Relaxed structures from a DFT study of CH3CH2CH adsorbed on Si-terminated NiSi2(111)

They can include metastable forms and reference structures, such as a clean host or a free molecule. Learned potentials proposed many of the starting structures, and made any amorphous part.

A slab (C3H6Ni36Si72), relaxed in rev-vdW-DF2 with the first 54 atoms held:
117
Lattice="11.5344 0 0 -5.7672 9.9891 0 0 0 27.5" pbc="T T F"
Si 0 2.22 6
Si 3.845 2.22 6
Si 7.69 2.22 6
Si -1.922 5.55 6
Si 1.922 5.55 6
Si 5.767 5.55 6
Si -3.845 8.879 6
Si 0 8.879 6
Si 3.845 8.879 6
Ni 1.922 1.11 6.785
Ni 5.767 1.11 6.785
Ni 9.612 1.11 6.785
Ni 0 4.44 6.785
Ni 3.845 4.44 6.785
Ni 7.69 4.44 6.785
Ni -1.922 7.769 6.785
Ni 1.922 7.769 6.785
Ni 5.767 7.769 6.785
Si 0 0 7.57
Si 3.845 0 7.57
Si 7.69 0 7.57
Si -1.922 3.33 7.57
Si 1.922 3.33 7.57
Si 5.767 3.33 7.57
Si -3.845 6.659 7.57
Si 0 6.659 7.57
Si 3.845 6.659 7.57
Si 1.922 1.11 9.139
Si 5.767 1.11 9.139
Si 9.612 1.11 9.139
Si 0 4.44 9.139
Si 3.845 4.44 9.139
Si 7.69 4.44 9.139
Si -1.922 7.769 9.139
Si 1.922 7.769 9.139
Si 5.767 7.769 9.139
Ni 0 0 9.924
Ni 3.845 0 9.924
Ni 7.69 0 9.924
Ni -1.922 3.33 9.924
Ni 1.922 3.33 9.924
Ni 5.767 3.33 9.924
Ni -3.845 6.659 9.924
Ni 0 6.659 9.924
Ni 3.845 6.659 9.924
Si 0 2.22 10.709
Si 3.845 2.22 10.709
Si 7.69 2.22 10.709
Si -1.922 5.55 10.709
Si 1.922 5.55 10.709
Si 5.767 5.55 10.709
Si -3.845 8.879 10.709
Si 0 8.879 10.709
Si 3.845 8.879 10.709
Si -1.882 3.312 12.275
Si 1.957 3.308 12.274
Si 5.792 3.314 12.275
Si -3.808 6.649 12.278
Si 0.032 6.64 12.27
Si 3.88 6.641 12.266
Si -5.729 9.973 12.276
Si -1.893 9.974 12.275
Si 1.955 9.974 12.267
Ni 3.874 8.856 13.045
Ni 0.046 2.198 13.077
Ni 3.871 2.198 13.082
Ni 7.723 2.207 13.05
Ni -1.885 5.529 13.069
Ni 1.961 5.531 13.053
Ni 5.805 5.536 13.062
Ni -3.808 8.872 13.082
Ni 0.037 8.861 13.053
Si 5.809 1.091 13.839
Si 9.646 1.09 13.823
Si 3.884 4.425 13.85
Si 1.955 7.744 13.842
Si 5.804 7.753 13.847
Si 1.964 1.092 13.929
Si 0.045 4.418 13.858
Si 7.727 4.422 13.854
Si -1.883 7.752 13.852
Si 7.762 2.199 15.429
Si 1.981 5.518 15.428
Si 5.837 5.54 15.443
Si 3.845 8.818 15.409
Si 0.059 8.854 15.423
Si 0.067 2.181 15.454
Si 3.894 2.199 15.464
Si -1.863 5.513 15.451
Si -3.794 8.868 15.47
Ni 5.843 1.091 16.137
Ni 9.671 1.058 16.111
Ni 0.064 4.396 16.164
Ni 3.918 4.432 16.152
Ni 7.755 4.416 16.162
Ni -1.868 7.742 16.152
Ni 1.946 7.722 16.158
Ni 5.811 7.763 16.151
Ni 2 1.103 16.296
Si -1.871 3.277 16.913
Si 5.836 3.308 16.871
Si 2.006 3.351 16.922
Si -3.802 6.639 16.915
Si 0.043 6.619 16.869
Si 3.9 6.656 16.892
Si -1.803 9.949 16.872
Si 5.758 9.93 16.927
Si 1.996 9.958 16.884
C 1.024 0.75 18.2
H 0.557 1.694 18.532
H -3.519 9.124 18.971
C 1.764 0.063 19.325
H 3.582 1.276 19.342
C 2.782 0.96 20.032
H -4.759 9.728 20.068
H 2.298 1.871 20.416
H 3.251 0.436 20.878

A slab (C3H6Ni36Si72), relaxed in rev-vdW-DF2 with the first 54 atoms held:
117
Lattice="11.5344 0 0 -5.7672 9.9891 0 0 0 27.5" pbc="T T F"
Si 0 2.22 6
Si 3.845 2.22 6
Si 7.69 2.22 6
Si -1.922 5.55 6
Si 1.922 5.55 6
Si 5.767 5.55 6
Si -3.845 8.879 6
Si 0 8.879 6
Si 3.845 8.879 6
Ni 1.922 1.11 6.785
Ni 5.767 1.11 6.785
Ni 9.612 1.11 6.785
Ni 0 4.44 6.785
Ni 3.845 4.44 6.785
Ni 7.69 4.44 6.785
Ni -1.922 7.769 6.785
Ni 1.922 7.769 6.785
Ni 5.767 7.769 6.785
Si 0 0 7.57
Si 3.845 0 7.57
Si 7.69 0 7.57
Si -1.922 3.33 7.57
Si 1.922 3.33 7.57
Si 5.767 3.33 7.57
Si -3.845 6.659 7.57
Si 0 6.659 7.57
Si 3.845 6.659 7.57
Si 1.922 1.11 9.139
Si 5.767 1.11 9.139
Si 9.612 1.11 9.139
Si 0 4.44 9.139
Si 3.845 4.44 9.139
Si 7.69 4.44 9.139
Si -1.922 7.769 9.139
Si 1.922 7.769 9.139
Si 5.767 7.769 9.139
Ni 0 0 9.924
Ni 3.845 0 9.924
Ni 7.69 0 9.924
Ni -1.922 3.33 9.924
Ni 1.922 3.33 9.924
Ni 5.767 3.33 9.924
Ni -3.845 6.659 9.924
Ni 0 6.659 9.924
Ni 3.845 6.659 9.924
Si 0 2.22 10.709
Si 3.845 2.22 10.709
Si 7.69 2.22 10.709
Si -1.922 5.55 10.709
Si 1.922 5.55 10.709
Si 5.767 5.55 10.709
Si -3.845 8.879 10.709
Si 0 8.879 10.709
Si 3.845 8.879 10.709
Si -1.891 3.31 12.27
Si 1.957 3.311 12.266
Si 5.804 3.318 12.277
Si -3.816 6.644 12.274
Si 0.032 6.644 12.267
Si 3.883 6.643 12.276
Si -5.733 9.966 12.274
Si -1.899 9.972 12.274
Si 1.963 9.971 12.276
Ni 1.951 5.526 13.045
Ni 0.038 2.201 13.054
Ni 3.882 2.205 13.06
Ni 7.727 2.199 13.069
Ni -1.885 5.531 13.053
Ni 5.805 5.541 13.081
Ni -3.82 8.856 13.083
Ni 0.032 8.867 13.05
Ni 3.891 8.856 13.079
Si 1.961 1.094 13.848
Si 0.031 4.414 13.842
Si 3.881 4.423 13.843
Si -1.882 7.75 13.841
Si 1.955 7.75 13.822
Si 5.804 1.093 13.853
Si 9.656 1.088 13.859
Si 7.729 4.423 13.852
Si 5.809 7.748 13.933
Si 0.058 2.186 15.43
Si 3.914 2.211 15.441
Si -1.864 5.526 15.423
Si 1.921 5.489 15.408
Si 0.07 8.861 15.428
Si 7.75 2.185 15.451
Si 5.82 5.536 15.469
Si 3.915 8.84 15.458
Si -3.798 8.856 15.466
Ni 1.996 1.101 16.149
Ni 3.887 4.435 16.145
Ni 1.977 7.722 16.109
Ni -1.848 7.751 16.14
Ni 5.832 1.089 16.161
Ni 9.676 1.067 16.165
Ni 0.024 4.393 16.157
Ni 7.747 4.414 16.152
Ni 5.847 7.753 16.303
Si 0.085 0.02 16.926
Si -1.88 3.289 16.869
Si 1.979 3.325 16.891
Si 5.809 3.312 16.912
Si -3.722 6.622 16.886
Si 0.073 6.629 16.882
Si 3.822 6.602 16.922
Si 1.973 9.938 16.913
Si -1.854 9.97 16.869
C 4.894 7.352 18.197
H 4.474 8.297 18.583
H 6.001 5.612 18.855
C 5.595 6.552 19.271
H 6.461 7.117 19.661
H 3.807 5.593 20.068
C 4.64 6.219 20.424
H 4.213 7.134 20.86
H 5.164 5.673 21.222

A slab (C3H6Ni36Si72), relaxed in rev-vdW-DF2 with the first 54 atoms held:
117
Lattice="11.5344 0 0 -5.7672 9.9891 0 0 0 27.5" pbc="T T F"
Si 0 2.22 6
Si 3.845 2.22 6
Si 7.69 2.22 6
Si -1.922 5.55 6
Si 1.922 5.55 6
Si 5.767 5.55 6
Si -3.845 8.879 6
Si 0 8.879 6
Si 3.845 8.879 6
Ni 1.922 1.11 6.785
Ni 5.767 1.11 6.785
Ni 9.612 1.11 6.785
Ni 0 4.44 6.785
Ni 3.845 4.44 6.785
Ni 7.69 4.44 6.785
Ni -1.922 7.769 6.785
Ni 1.922 7.769 6.785
Ni 5.767 7.769 6.785
Si 0 0 7.57
Si 3.845 0 7.57
Si 7.69 0 7.57
Si -1.922 3.33 7.57
Si 1.922 3.33 7.57
Si 5.767 3.33 7.57
Si -3.845 6.659 7.57
Si 0 6.659 7.57
Si 3.845 6.659 7.57
Si 1.922 1.11 9.139
Si 5.767 1.11 9.139
Si 9.612 1.11 9.139
Si 0 4.44 9.139
Si 3.845 4.44 9.139
Si 7.69 4.44 9.139
Si -1.922 7.769 9.139
Si 1.922 7.769 9.139
Si 5.767 7.769 9.139
Ni 0 0 9.924
Ni 3.845 0 9.924
Ni 7.69 0 9.924
Ni -1.922 3.33 9.924
Ni 1.922 3.33 9.924
Ni 5.767 3.33 9.924
Ni -3.845 6.659 9.924
Ni 0 6.659 9.924
Ni 3.845 6.659 9.924
Si 0 2.22 10.709
Si 3.845 2.22 10.709
Si 7.69 2.22 10.709
Si -1.922 5.55 10.709
Si 1.922 5.55 10.709
Si 5.767 5.55 10.709
Si -3.845 8.879 10.709
Si 0 8.879 10.709
Si 3.845 8.879 10.709
Si -1.891 3.311 12.27
Si 1.957 3.312 12.265
Si 5.803 3.321 12.279
Si -3.816 6.644 12.276
Si 0.031 6.643 12.267
Si 3.884 6.641 12.276
Si -5.732 9.966 12.274
Si -1.9 9.973 12.277
Si 1.961 9.969 12.273
Ni 1.951 5.525 13.044
Ni 0.032 8.864 13.05
Ni 0.038 2.202 13.051
Ni 3.88 2.21 13.063
Ni 7.727 2.196 13.061
Ni -1.885 5.531 13.055
Ni 5.803 5.543 13.086
Ni -3.819 8.855 13.087
Ni 3.89 8.855 13.074
Si 5.803 1.091 13.848
Si 0.034 4.415 13.844
Si 7.728 4.42 13.847
Si -1.881 7.749 13.844
Si 1.956 7.748 13.823
Si 1.961 1.095 13.85
Si 9.656 1.088 13.851
Si 3.882 4.429 13.858
Si 5.808 7.749 13.935
Si 0.059 2.191 15.424
Si 3.913 2.215 15.443
Si 7.752 2.179 15.44
Si -1.867 5.526 15.428
Si 1.927 5.489 15.411
Si 3.911 8.836 15.446
Si 0.071 8.853 15.429
Si 5.821 5.544 15.485
Si -3.797 8.854 15.471
Ni 7.748 4.406 16.139
Ni -1.85 7.748 16.144
Ni 1.984 7.715 16.109
Ni 1.996 1.105 16.152
Ni 5.832 1.082 16.152
Ni 9.677 1.065 16.155
Ni 0.025 4.394 16.158
Ni 3.89 4.441 16.166
Ni 5.839 7.763 16.306
Si 0.082 0.025 16.916
Si -1.88 3.287 16.865
Si 1.978 3.329 16.894
Si 5.816 3.298 16.894
Si -3.729 6.615 16.899
Si 0.076 6.629 16.882
Si 1.974 9.938 16.908
Si -1.853 9.969 16.867
Si 3.841 6.605 16.977
C 4.799 7.567 18.212
H 4.265 8.524 18.356
H 6.415 5.256 18.92
C 5.49 7.151 19.498
H 4.795 5.093 19.637
H 6.441 7.705 19.607
C 5.737 5.66 19.689
H 4.851 7.511 20.326
H 6.202 5.465 20.666
